Relaxed structures from a DFT study of S on Si's site next to interstitial F in Si (Fd-3m)

They can include metastable forms, forms that only their symmetry keeps from distorting, and reference structures, such as a clean host or a free molecule. Many lattices were held, and may come from another functional. Learned potentials proposed many of the starting structures, and made any amorphous part.

A supercell with the defect (1 F, 1 S and 215 Si atoms, charge +1), relaxed in r2SCAN:
217
Lattice="16.3327 0 0 0 0 16.3327 0 -16.3327 0" pbc="T T T"
Si 6.112 -15.651 0.679
Si 0.679 -15.649 0.688
Si 11.557 -15.648 0.701
Si 3.402 -12.932 0.683
Si 8.841 -12.93 0.688
Si 14.283 -12.921 0.701
Si 0.681 -10.195 0.692
Si 6.125 -10.21 0.68
Si 11.566 -10.205 0.688
Si 3.409 -7.494 0.666
Si 8.849 -7.487 0.679
Si 14.289 -7.476 0.679
Si 0.681 -4.766 0.677
Si 6.133 -4.769 0.667
Si 11.57 -4.766 0.684
Si 3.404 -2.042 0.677
Si 8.837 -2.044 0.69
Si 14.286 -2.043 0.689
Si 4.761 -14.288 2.044
Si 15.65 -14.289 2.049
Si 2.039 -11.571 2.042
Si 7.484 -11.569 2.045
Si 4.766 -8.85 2.037
Si 15.648 -8.851 2.041
Si 10.207 -8.845 2.045
Si 2.049 -6.138 2.022
Si 7.491 -6.126 2.037
Si 12.929 -6.123 2.045
Si 4.779 -3.406 2.023
Si 10.213 -3.4 2.042
Si 15.654 -3.406 2.04
Si 2.046 -0.681 2.039
Si 7.496 -0.675 2.034
Si 12.928 -0.68 2.049
Si 10.202 -14.287 2.058
Si 12.923 -11.565 2.058
Si 3.405 -15.655 3.401
Si 8.854 -15.656 3.418
Si 14.295 -15.657 3.408
Si 0.68 -12.934 3.409
Si 6.126 -12.935 3.404
Si 11.569 -12.932 3.419
Si 3.409 -10.218 3.398
Si 8.849 -10.212 3.404
Si 14.292 -10.216 3.419
Si 0.692 -7.51 3.379
Si 6.134 -7.494 3.395
Si 11.574 -7.49 3.403
Si 3.424 -4.785 3.37
Si 8.859 -4.771 3.397
Si 14.295 -4.766 3.403
Si 0.691 -2.051 3.394
Si 6.159 -2.052 3.371
Si 11.573 -2.043 3.41
Si 15.658 -6.166 4.721
Si 2.07 -3.427 4.72
Si 4.821 -0.68 4.707
Si 2.041 -14.296 4.769
Si 7.487 -14.291 4.767
Si 12.937 -14.3 4.775
Si 4.767 -11.575 4.763
Si 10.208 -11.569 4.771
Si 15.652 -11.588 4.785
Si 2.048 -8.862 4.754
Si 7.492 -8.852 4.763
Si 12.931 -8.847 4.768
Si 4.778 -6.135 4.753
Si 10.217 -6.128 4.762
Si 7.504 -3.407 4.752
Si 12.937 -3.402 4.77
Si 10.226 -0.683 4.784
Si 15.665 -0.69 4.756
Si 0.725 -4.845 6.042
Si 3.51 -2.089 6.018
Si 0.702 -15.689 6.127
Si 6.128 -15.657 6.123
Si 3.403 -12.935 6.126
Si 8.848 -12.935 6.126
Si 0.682 -10.212 6.126
Si 6.133 -10.219 6.122
Si 11.574 -10.211 6.127
Si 3.423 -7.511 6.11
Si 8.86 -7.495 6.12
Si 14.297 -7.487 6.123
Si 6.155 -4.784 6.109
Si 11.575 -4.764 6.126
Si 14.325 -2.057 6.127
Si 8.852 -2.044 6.126
Si 11.599 -15.656 6.159
Si 14.294 -12.965 6.16
Si 2.191 -0.724 7.342
Si 15.693 -3.516 7.376
Si 4.762 -14.295 7.486
Si 10.207 -14.291 7.493
Si 15.687 -14.334 7.529
Si 2.045 -11.569 7.484
Si 7.488 -11.574 7.489
Si 12.93 -11.57 7.493
Si 4.776 -8.862 7.483
Si 10.214 -8.85 7.489
Si 15.654 -8.85 7.485
Si 2.064 -6.158 7.464
Si 7.505 -6.137 7.481
Si 12.937 -6.121 7.486
Si 4.803 -3.423 7.462
Si 10.21 -3.407 7.484
Si 7.49 -0.681 7.483
Si 12.968 -0.713 7.528
Si 0.941 -2.27 8.541
Si 3.406 -15.688 8.828
Si 8.84 -15.649 8.849
Si 6.119 -12.932 8.848
Si 11.507 -12.87 8.845
Si 3.403 -10.211 8.848
Si 8.83 -10.192 8.847
Si 14.287 -10.204 8.849
Si 0.689 -7.493 8.839
Si 6.136 -7.496 8.839
Si 11.573 -7.482 8.847
Si 3.451 -4.81 8.81
Si 8.851 -4.765 8.847
Si 14.324 -4.765 8.835
Si 6.134 -2.049 8.839
Si 14.184 -15.548 8.905
Si 0.674 -12.914 8.854
Si 11.551 -2.036 8.855
F 16.321 -1.191 9.283
Si 2.004 -14.331 10.172
Si 7.48 -14.287 10.21
Si 12.829 -14.193 10.242
Si 4.745 -11.585 10.21
Si 15.641 -11.558 10.219
Si 10.17 -11.533 10.224
Si 2.044 -8.849 10.207
Si 7.48 -8.843 10.211
Si 12.927 -8.843 10.21
Si 4.786 -6.144 10.2
Si 10.223 -6.11 10.207
Si 15.66 -6.133 10.202
Si 2.105 -3.463 10.174
Si 7.489 -3.405 10.207
Si 12.961 -3.371 10.176
Si 4.775 -0.685 10.2
Si 10.194 -0.671 10.219
S 14.94 -16.321 10.942
Si 0.686 -4.757 11.541
Si 3.399 -2.045 11.54
Si 6.121 -15.652 11.569
Si 11.528 -15.635 11.594
Si 3.37 -12.961 11.569
Si 8.826 -12.918 11.577
Si 14.269 -12.893 11.594
Si 0.678 -10.203 11.572
Si 6.108 -10.21 11.57
Si 11.555 -10.19 11.576
Si 3.4 -7.481 11.564
Si 8.847 -7.473 11.568
Si 14.292 -7.484 11.567
Si 6.121 -4.761 11.565
Si 11.593 -4.738 11.57
Si 8.839 -2.04 11.573
Si 0.637 -15.547 11.679
Si 14.176 -2.011 11.686
Si 4.753 -14.295 12.926
Si 10.178 -14.273 12.95
Si 2.034 -11.567 12.931
Si 7.469 -11.561 12.937
Si 12.91 -11.541 12.95
Si 4.758 -8.84 12.928
Si 10.199 -8.832 12.936
Si 15.649 -8.842 12.933
Si 2.038 -6.114 12.924
Si 7.481 -6.119 12.927
Si 12.933 -6.118 12.925
Si 4.755 -3.397 12.924
Si 10.203 -3.397 12.932
Si 15.679 -3.371 12.908
Si 2.006 -0.708 12.904
Si 7.48 -0.677 12.933
Si 15.624 -14.195 13.031
Si 12.828 -0.658 13.033
Si 3.371 -15.647 14.269
Si 8.826 -15.646 14.305
Si 14.268 -15.634 14.331
Si 6.109 -12.927 14.294
Si 11.556 -12.92 14.303
Si 3.4 -10.206 14.285
Si 8.84 -10.203 14.294
Si 14.282 -10.189 14.304
Si 0.677 -7.477 14.286
Si 6.125 -7.486 14.286
Si 11.565 -7.473 14.293
Si 3.401 -4.761 14.286
Si 8.843 -4.763 14.286
Si 14.283 -4.737 14.271
Si 0.672 -2.035 14.313
Si 6.115 -2.038 14.288
Si 0.681 -12.869 14.353
Si 11.504 -2.048 14.355
Si 2.037 -8.845 15.644
Si 4.766 -6.125 15.643
Si 15.649 -6.108 15.639
Si 7.485 -3.397 15.645
Si 4.746 -0.676 15.639
Si 2.034 -14.286 15.658
Si 7.469 -14.283 15.659
Si 12.91 -14.273 15.681
Si 4.755 -11.564 15.654
Si 10.198 -11.561 15.661
Si 15.634 -11.534 15.688
Si 7.482 -8.843 15.653
Si 12.921 -8.833 15.659
Si 10.204 -6.117 15.652
Si 2.044 -3.405 15.654
Si 12.923 -3.397 15.659
Si 10.173 -0.665 15.686
Si 15.64 -0.67 15.668

A supercell with the defect (1 F, 1 S and 63 Si atoms, charge +1), relaxed in r2SCAN:
65
Lattice="10.8884 0 0 0 0 10.8885 0 -10.8885 0" pbc="T T T"
S 9.494 -0.001 0.052
Si 6.091 -10.202 0.702
Si 3.37 -7.506 0.676
Si 8.828 -7.461 0.704
Si 0.68 -4.76 0.66
Si 6.13 -4.738 0.684
Si 3.394 -2.043 0.662
Si 0.643 -10.113 0.784
Si 8.744 -2.027 0.785
Si 2.03 -6.124 2.029
Si 4.757 -3.388 2.038
Si 10.235 -3.38 2.025
Si 2.011 -0.708 2.023
Si 4.738 -8.838 2.05
Si 10.183 -8.771 2.132
Si 7.472 -6.102 2.052
Si 7.407 -0.669 2.125
Si 3.373 -10.206 3.393
Si 8.833 -10.207 3.44
Si 0.688 -7.45 3.441
Si 6.121 -7.489 3.409
Si 3.415 -4.785 3.375
Si 8.833 -4.739 3.4
Si 0.679 -2.047 3.42
Si 6.09 -2.049 3.436
Si 2.066 -3.427 4.73
Si 4.781 -0.661 4.748
Si 2.031 -8.846 4.771
Si 7.48 -8.843 4.788
Si 4.768 -6.129 4.762
Si 10.193 -6.127 4.763
Si 7.483 -3.387 4.775
Si 10.209 -0.681 4.774
Si 3.49 -2.087 6.039
Si 0.702 -10.243 6.131
Si 3.418 -7.511 6.117
Si 0.715 -4.82 6.073
Si 6.15 -4.786 6.12
Si 8.873 -2.056 6.137
Si 6.144 -10.215 6.157
Si 8.852 -7.513 6.158
Si 2.188 -0.713 7.349
Si 10.241 -3.493 7.403
Si 4.766 -8.851 7.496
Si 10.243 -8.886 7.523
Si 2.061 -6.151 7.468
Si 7.498 -6.129 7.497
Si 4.795 -3.423 7.468
Si 7.518 -0.712 7.524
Si 0.926 -2.234 8.558
Si 3.404 -10.24 8.829
Si 0.68 -7.476 8.847
Si 6.077 -7.442 8.843
Si 3.419 -4.782 8.82
Si 8.873 -4.766 8.842
Si 8.742 -10.11 8.9
Si 6.11 -2.043 8.851
F 10.884 -1.11 9.26
Si 2.01 -8.883 10.17
Si 7.391 -8.76 10.241
Si 4.744 -6.107 10.215
Si 10.203 -6.129 10.216
Si 2.079 -3.438 10.187
Si 7.511 -3.378 10.175
Si 4.761 -0.676 10.211

A supercell with the defect (1 F, 1 S and 63 Si atoms, charge +1), relaxed in HSE06:
65
Lattice="10.8884 0 0 0 0 10.8885 0 -10.8885 0" pbc="T T T"
S 9.481 -10.869 0.053
Si 6.091 -10.2 0.698
Si 3.369 -7.505 0.676
Si 8.828 -7.46 0.7
Si 0.682 -4.759 0.657
Si 6.131 -4.735 0.683
Si 3.393 -2.047 0.656
Si 0.636 -10.111 0.783
Si 8.741 -2.016 0.785
Si 4.739 -8.836 2.048
Si 2.029 -6.122 2.029
Si 7.474 -6.1 2.05
Si 4.757 -3.386 2.037
Si 10.236 -3.374 2.019
Si 2.008 -0.711 2.016
Si 10.18 -8.767 2.13
Si 7.403 -0.665 2.124
Si 3.371 -10.208 3.388
Si 8.831 -10.204 3.437
Si 6.121 -7.487 3.406
Si 0.685 -7.449 3.441
Si 3.414 -4.783 3.374
Si 8.837 -4.736 3.395
Si 0.678 -2.045 3.419
Si 6.087 -2.047 3.437
Si 2.065 -3.425 4.729
Si 4.776 -0.661 4.749
Si 2.031 -8.847 4.766
Si 7.479 -8.841 4.787
Si 4.769 -6.128 4.759
Si 10.193 -6.122 4.764
Si 7.485 -3.386 4.769
Si 10.208 -0.678 4.77
Si 3.482 -2.084 6.044
Si 0.698 -10.239 6.128
Si 3.417 -7.511 6.112
Si 0.714 -4.815 6.075
Si 6.151 -4.783 6.116
Si 8.871 -2.053 6.133
Si 6.141 -10.213 6.155
Si 8.85 -7.509 6.157
Si 10.238 -3.487 7.404
Si 2.173 -0.711 7.355
Si 10.243 -8.881 7.52
Si 4.763 -8.85 7.495
Si 2.062 -6.152 7.464
Si 7.496 -6.126 7.497
Si 4.795 -3.422 7.464
Si 7.514 -0.711 7.521
Si 0.934 -2.249 8.569
Si 3.401 -10.239 8.829
Si 0.68 -7.474 8.846
Si 6.08 -7.445 8.842
Si 3.434 -4.798 8.815
Si 8.871 -4.763 8.841
Si 6.108 -2.043 8.849
Si 8.744 -10.11 8.897
F 0.031 -1.175 9.366
Si 2.008 -8.88 10.171
Si 7.394 -8.762 10.237
Si 4.753 -6.113 10.217
Si 10.203 -6.126 10.213
Si 2.1 -3.461 10.179
Si 7.51 -3.373 10.175
Si 4.759 -0.675 10.209

A supercell with the defect (1 F, 1 S and 63 Si atoms, charge +1), relaxed in PBEsol:
65
Lattice="10.8884 0 0 0 0 10.8885 0 -10.8885 0" pbc="T T T"
S 9.455 -10.863 0.074
Si 6.093 -10.206 0.698
Si 3.368 -7.514 0.674
Si 8.828 -7.468 0.7
Si 0.682 -4.764 0.658
Si 6.129 -4.737 0.687
Si 3.395 -2.05 0.656
Si 0.638 -10.117 0.78
Si 8.745 -2.033 0.779
Si 4.74 -8.841 2.048
Si 2.03 -6.129 2.026
Si 7.474 -6.105 2.049
Si 4.756 -3.386 2.039
Si 10.239 -3.381 2.021
Si 2.008 -0.715 2.013
Si 10.181 -8.771 2.134
Si 7.406 -0.673 2.12
Si 3.366 -10.209 3.384
Si 8.83 -10.21 3.434
Si 6.121 -7.49 3.406
Si 0.685 -7.444 3.446
Si 3.413 -4.788 3.371
Si 8.832 -4.736 3.395
Si 0.677 -2.046 3.42
Si 6.085 -2.047 3.438
Si 2.063 -3.43 4.727
Si 4.775 -0.655 4.747
Si 2.029 -8.848 4.765
Si 7.479 -8.845 4.784
Si 4.768 -6.129 4.759
Si 10.189 -6.116 4.771
Si 7.481 -3.386 4.77
Si 10.207 -0.68 4.771
Si 3.491 -2.095 6.033
Si 0.702 -10.243 6.126
Si 3.418 -7.514 6.11
Si 0.713 -4.806 6.086
Si 6.154 -4.789 6.117
Si 8.869 -2.055 6.133
Si 6.142 -10.214 6.157
Si 8.852 -7.516 6.156
Si 2.188 -0.712 7.34
Si 10.235 -3.472 7.422
Si 10.246 -8.887 7.519
Si 4.765 -8.85 7.496
Si 2.063 -6.153 7.463
Si 7.5 -6.133 7.496
Si 4.797 -3.427 7.464
Si 7.514 -0.715 7.518
Si 0.932 -2.218 8.578
Si 3.402 -10.241 8.824
Si 0.68 -7.473 8.845
Si 6.076 -7.441 8.842
Si 3.426 -4.792 8.813
Si 8.87 -4.768 8.843
Si 6.105 -2.043 8.848
Si 8.745 -10.115 8.891
F 0.072 -1.07 9.366
Si 2.007 -8.886 10.166
Si 7.392 -8.766 10.236
Si 4.745 -6.109 10.22
Si 10.201 -6.131 10.216
Si 2.088 -3.453 10.182
Si 7.506 -3.381 10.171
Si 4.758 -0.675 10.208

A supercell with the defect (1 F, 1 S and 63 Si atoms, charge +1), relaxed in RPBE:
65
Lattice="10.8884 0 0 0 0 10.8885 0 -10.8885 0" pbc="T T T"
S 9.459 -10.863 0.072
Si 6.09 -10.203 0.7
Si 3.368 -7.509 0.675
Si 8.827 -7.463 0.702
Si 0.681 -4.762 0.657
Si 6.13 -4.737 0.684
Si 3.394 -2.048 0.655
Si 0.642 -10.111 0.785
Si 8.74 -2.032 0.785
Si 4.737 -8.839 2.049
Si 2.03 -6.125 2.026
Si 4.756 -3.387 2.036
Si 10.237 -3.38 2.021
Si 2.009 -0.713 2.015
Si 10.18 -8.767 2.135
Si 7.472 -6.102 2.051
Si 7.403 -0.669 2.124
Si 3.368 -10.21 3.387
Si 8.83 -10.207 3.437
Si 6.121 -7.489 3.406
Si 0.688 -7.445 3.444
Si 3.414 -4.786 3.372
Si 8.835 -4.737 3.396
Si 6.086 -2.05 3.437
Si 0.678 -2.046 3.419
Si 2.063 -3.428 4.727
Si 4.777 -0.658 4.746
Si 2.03 -8.848 4.766
Si 7.478 -8.843 4.787
Si 4.768 -6.128 4.759
Si 10.191 -6.12 4.767
Si 7.484 -3.387 4.771
Si 10.207 -0.68 4.771
Si 3.49 -2.092 6.035
Si 0.7 -10.241 6.126
Si 3.418 -7.512 6.111
Si 0.714 -4.811 6.079
Si 6.153 -4.787 6.116
Si 8.87 -2.054 6.133
Si 6.141 -10.214 6.155
Si 8.852 -7.512 6.156
Si 2.186 -0.71 7.343
Si 10.236 -3.481 7.412
Si 4.764 -8.85 7.495
Si 10.244 -8.885 7.518
Si 2.061 -6.153 7.465
Si 7.499 -6.13 7.496
Si 4.797 -3.426 7.464
Si 7.513 -0.713 7.518
Si 0.941 -2.239 8.566
Si 3.402 -10.239 8.826
Si 0.679 -7.474 8.845
Si 6.078 -7.442 8.84
Si 3.43 -4.795 8.814
Si 8.871 -4.766 8.842
Si 6.107 -2.043 8.848
Si 8.738 -10.108 8.888
F 0.059 -1.107 9.362
Si 2.009 -8.884 10.169
Si 7.39 -8.761 10.239
Si 4.748 -6.113 10.219
Si 10.201 -6.13 10.215
Si 2.095 -3.459 10.182
Si 7.507 -3.38 10.173
Si 4.758 -0.675 10.208
